Relaxed structures: P-3m1 CaMg2Bi2(0001) on P4mm BaTiO3(110)

5 cells of CaMg2Bi2(0001) on 4 of BaTiO3(110), with [1-100] along [001]; the film is strained by −1.5% and −5.0% in the plane and +2.2% along its normal. The learned potential PET-MAD placed the film on the substrate, for up to three pairs of terminations. DFT then relaxed up to 6 Å on each side of the interface, with the rest of the substrate held and the rest of the film rigid, and the same atoms of each slab alone.

The interface (28 Ba, 30 Bi, 15 Ca, 30 Mg, 84 O and 28 Ti atoms), relaxed in r2SCAN+rVV10:
215
Lattice="-8.0758 0 0 -4.0379 -11.2463 0 0 0 56" pbc="T T F"
O -10.14 -9.851 6.686
O -6.102 -9.851 6.686
O -6.103 -4.228 6.686
O -2.065 -4.228 6.686
Ba -8.078 -5.628 7.707
Ba -4.04 -5.628 7.707
Ba -4.04 -0.005 7.707
Ba -0.002 -0.005 7.707
Ti -10.055 -8.654 7.949
Ti -6.017 -8.654 7.949
O -8.149 -8.318 7.868
O -4.111 -8.318 7.868
Ti -6.017 -3.031 7.949
Ti -1.979 -3.031 7.949
O -8.149 -2.695 7.868
O -4.111 -2.695 7.868
O -10.158 -6.893 9.192
O -6.12 -6.893 9.192
O -6.12 -1.27 9.192
O -2.082 -1.27 9.192
O -10.129 -9.79 9.356
O -6.091 -9.79 9.356
O -6.091 -4.167 9.356
O -2.053 -4.167 9.356
Ba -8.06 -8.456 10.706
Ba -4.022 -8.456 10.706
Ti -10.01 -5.704 10.662
Ti -5.972 -5.704 10.662
O -8.167 -5.634 10.66
O -4.129 -5.634 10.66
Ba -8.06 -2.833 10.706
Ba -4.022 -2.833 10.706
Ti -5.972 -0.081 10.662
Ti -1.935 -0.081 10.662
O -4.129 -0.011 10.66
O -0.091 -0.011 10.66
O -10.139 -9.841 12.088
O -6.101 -9.841 12.088
O -10.139 -7.029 12.088
O -6.101 -7.029 12.088
O -6.101 -4.217 12.088
O -2.063 -4.217 12.088
O -6.101 -1.406 12.088
O -2.063 -1.406 12.088
Ti -10.026 -8.435 13.494
O -8.161 -8.435 13.494
Ti -5.988 -8.435 13.494
O -4.123 -8.435 13.494
Ba -8.063 -5.623 13.494
Ba -4.025 -5.623 13.494
O -8.161 -2.812 13.494
Ti -5.988 -2.812 13.494
O -4.123 -2.812 13.494
Ti -1.951 -2.812 13.494
Ba -8.063 0 13.494
Ba -4.025 0 13.494
O -10.139 -9.841 14.899
O -6.101 -9.841 14.899
O -10.139 -7.029 14.899
O -6.101 -7.029 14.899
O -6.101 -4.217 14.899
O -2.063 -4.217 14.899
O -6.101 -1.406 14.899
O -2.063 -1.406 14.899
Ba -8.063 -8.435 16.305
Ba -4.025 -8.435 16.305
Ti -10.026 -5.623 16.305
O -8.161 -5.623 16.305
Ti -5.989 -5.623 16.305
O -4.123 -5.623 16.305
Ba -8.063 -2.812 16.305
Ba -4.025 -2.812 16.305
Ti -5.989 0 16.305
O -4.123 0 16.305
Ti -1.951 0 16.305
O -0.085 0 16.305
O -10.139 -9.841 17.711
O -6.101 -9.841 17.711
O -10.139 -7.029 17.711
O -6.101 -7.029 17.711
O -6.101 -4.217 17.711
O -2.063 -4.217 17.711
O -6.101 -1.406 17.711
O -2.063 -1.406 17.711
Ti -10.026 -8.435 19.117
O -8.161 -8.435 19.117
Ti -5.988 -8.435 19.117
O -4.123 -8.435 19.117
Ba -8.063 -5.623 19.117
Ba -4.025 -5.623 19.117
O -8.161 -2.812 19.117
Ti -5.988 -2.812 19.117
O -4.123 -2.812 19.117
Ti -1.951 -2.812 19.117
Ba -8.063 0 19.117
Ba -4.025 0 19.117
O -10.145 -9.839 20.529
O -6.105 -9.813 20.546
O -6.111 -4.205 20.54
O -2.068 -4.197 20.53
O -10.132 -7.021 20.584
O -6.096 -7.006 20.579
O -6.097 -1.403 20.602
O -2.058 -1.389 20.578
Ba -8.063 -8.417 21.89
Ba -4.026 -8.411 21.879
Ti -10.01 -5.65 21.939
Ti -5.983 -5.618 21.893
Ba -8.079 -2.782 21.925
Ba -4.008 -2.781 21.898
Ti -5.98 -0.004 21.925
Ti -1.939 -0.046 21.948
O -8.178 -11.212 21.977
O -4.13 -11.221 21.981
O -8.161 -5.588 21.973
O -4.143 -5.578 21.961
O -10.155 -9.721 23.249
O -6.092 -9.797 23.348
O -6.096 -4.102 23.309
O -2.052 -4.118 23.279
O -2.107 -1.254 23.45
O -10.187 -6.827 23.462
O -6.131 -6.84 23.473
O -6.137 -1.189 23.546
Ti -5.969 -8.458 24.548
Ti -10.046 -8.523 24.589
O -8.215 -8.275 24.6
Ti -5.952 -2.845 24.595
O -4.096 -8.279 24.661
Ti -1.988 -2.961 24.654
O -4.085 -2.67 24.697
O -8.246 -2.633 24.73
Ba -4.065 -11.155 24.938
Ba -4.09 -5.555 24.893
Ba -8.039 -5.547 24.926
Ba -8.037 -11.121 24.956
O -10.151 -9.762 25.946
O -2.085 -4.253 25.979
O -6.176 -3.903 26.033
O -6.207 -9.275 26.117
Mg -6.084 -8.314 27.81
Mg -2.07 -4.931 27.822
Mg -10.008 -9.772 27.874
Mg -5.99 -3.503 27.907
Mg -1.819 -1.11 28.514
Bi -4.597 -1.042 28.634
Bi -8.642 -7.467 28.736
Bi -4.587 -5.836 28.765
Bi -4.436 -10.104 29.194
Bi -8.469 -3.315 29.315
Ca -7.285 -9.982 30.805
Ca -3.257 -3.401 30.849
Ca -3.071 -7.76 30.862
Ca -7.106 -5.65 30.897
Ca -7.059 -1.054 30.97
Bi -9.831 -10.048 32.821
Bi -5.791 -7.84 32.809
Bi -9.833 -5.56 32.818
Bi -5.802 -3.336 32.827
Bi -1.784 -1.066 32.778
Mg -4.412 -10.072 33.866
Mg -8.45 -7.823 33.866
Mg -4.412 -5.574 33.866
Mg -8.45 -3.325 33.866
Mg -4.412 -1.075 33.866
Mg -9.851 -10.074 35.795
Mg -5.813 -7.824 35.795
Mg -9.851 -5.575 35.795
Mg -5.814 -3.326 35.795
Mg -1.776 -1.077 35.795
Bi -4.438 -10.073 36.85
Bi -8.476 -7.824 36.85
Bi -4.438 -5.575 36.85
Bi -8.476 -3.325 36.85
Bi -4.438 -1.076 36.85
Ca -7.132 -10.073 38.74
Ca -3.094 -7.824 38.74
Ca -7.132 -5.575 38.74
Ca -3.094 -3.325 38.74
Ca -7.132 -1.076 38.74
Bi -9.825 -10.073 40.629
Bi -5.788 -7.824 40.629
Bi -9.825 -5.575 40.629
Bi -5.788 -3.325 40.629
Bi -1.75 -1.076 40.629
Mg -4.412 -10.072 41.685
Mg -8.45 -7.823 41.685
Mg -4.412 -5.574 41.685
Mg -8.45 -3.325 41.685
Mg -4.412 -1.075 41.685
Mg -9.851 -10.074 43.614
Mg -5.813 -7.824 43.614
Mg -9.851 -5.575 43.614
Mg -5.814 -3.326 43.614
Mg -1.776 -1.077 43.614
Bi -4.438 -10.073 44.669
Bi -8.476 -7.824 44.669
Bi -4.438 -5.575 44.669
Bi -8.476 -3.325 44.669
Bi -4.438 -1.076 44.669
Ca -7.111 -10.075 46.571
Ca -3.073 -7.826 46.571
Ca -7.111 -5.577 46.571
Ca -3.073 -3.328 46.571
Ca -7.111 -1.079 46.571
Bi -9.803 -10.077 48.567
Bi -5.765 -7.828 48.567
Bi -9.803 -5.579 48.567
Bi -5.765 -3.329 48.567
Bi -1.727 -1.08 48.567
Mg -4.383 -10.075 49.339
Mg -8.421 -7.826 49.339
Mg -4.383 -5.576 49.339
Mg -8.421 -3.327 49.339
Mg -4.383 -1.078 49.339

The strained slab of P-3m1 CaMg2Bi2(0001) alone (30 Bi, 15 Ca and 30 Mg atoms), relaxed in r2SCAN+rVV10:
75
Lattice="-8.0758 0 0 -4.0379 -11.2463 0 0 0 34.56" pbc="T T F"
Mg -9.877 -10.075 6.682
Mg -5.84 -7.826 6.682
Mg -9.878 -5.577 6.682
Mg -5.84 -3.328 6.682
Mg -1.802 -1.078 6.682
Bi -4.454 -10.076 7.454
Bi -8.492 -7.827 7.454
Bi -4.454 -5.578 7.454
Bi -8.492 -3.328 7.454
Bi -4.454 -1.079 7.454
Ca -7.141 -10.079 9.45
Ca -3.103 -7.83 9.45
Ca -7.141 -5.581 9.45
Ca -3.103 -3.332 9.45
Ca -7.141 -1.082 9.45
Bi -9.819 -10.079 11.35
Bi -5.781 -7.83 11.35
Bi -9.819 -5.58 11.35
Bi -5.781 -3.331 11.35
Bi -1.743 -1.082 11.35
Mg -4.398 -10.079 12.405
Mg -8.436 -7.829 12.405
Mg -4.398 -5.58 12.405
Mg -8.436 -3.331 12.405
Mg -4.398 -1.082 12.405
Mg -9.837 -10.08 14.334
Mg -5.799 -7.831 14.334
Mg -9.837 -5.581 14.334
Mg -5.799 -3.332 14.334
Mg -1.761 -1.083 14.334
Bi -4.423 -10.079 15.389
Bi -8.461 -7.83 15.389
Bi -4.423 -5.581 15.389
Bi -8.461 -3.332 15.389
Bi -4.423 -1.083 15.389
Ca -7.117 -10.079 17.279
Ca -3.079 -7.83 17.279
Ca -7.117 -5.581 17.279
Ca -3.079 -3.332 17.279
Ca -7.117 -1.082 17.279
Bi -9.811 -10.079 19.169
Bi -5.773 -7.83 19.169
Bi -9.811 -5.581 19.169
Bi -5.773 -3.332 19.169
Bi -1.735 -1.082 19.169
Mg -4.398 -10.079 20.224
Mg -8.436 -7.829 20.224
Mg -4.398 -5.58 20.224
Mg -8.436 -3.331 20.224
Mg -4.398 -1.082 20.224
Mg -9.837 -10.08 22.153
Mg -5.799 -7.831 22.153
Mg -9.837 -5.581 22.153
Mg -5.799 -3.332 22.153
Mg -1.761 -1.083 22.153
Bi -4.423 -10.079 23.208
Bi -8.461 -7.83 23.208
Bi -4.423 -5.581 23.208
Bi -8.461 -3.332 23.208
Bi -4.423 -1.083 23.208
Ca -7.096 -10.082 25.11
Ca -3.058 -7.832 25.11
Ca -7.096 -5.583 25.11
Ca -3.058 -3.334 25.11
Ca -7.096 -1.085 25.11
Bi -9.788 -10.084 27.107
Bi -5.75 -7.834 27.107
Bi -9.788 -5.585 27.107
Bi -5.75 -3.336 27.107
Bi -1.712 -1.087 27.107
Mg -4.369 -10.081 27.878
Mg -8.407 -7.832 27.878
Mg -4.369 -5.583 27.878
Mg -8.407 -3.333 27.878
Mg -4.369 -1.084 27.878
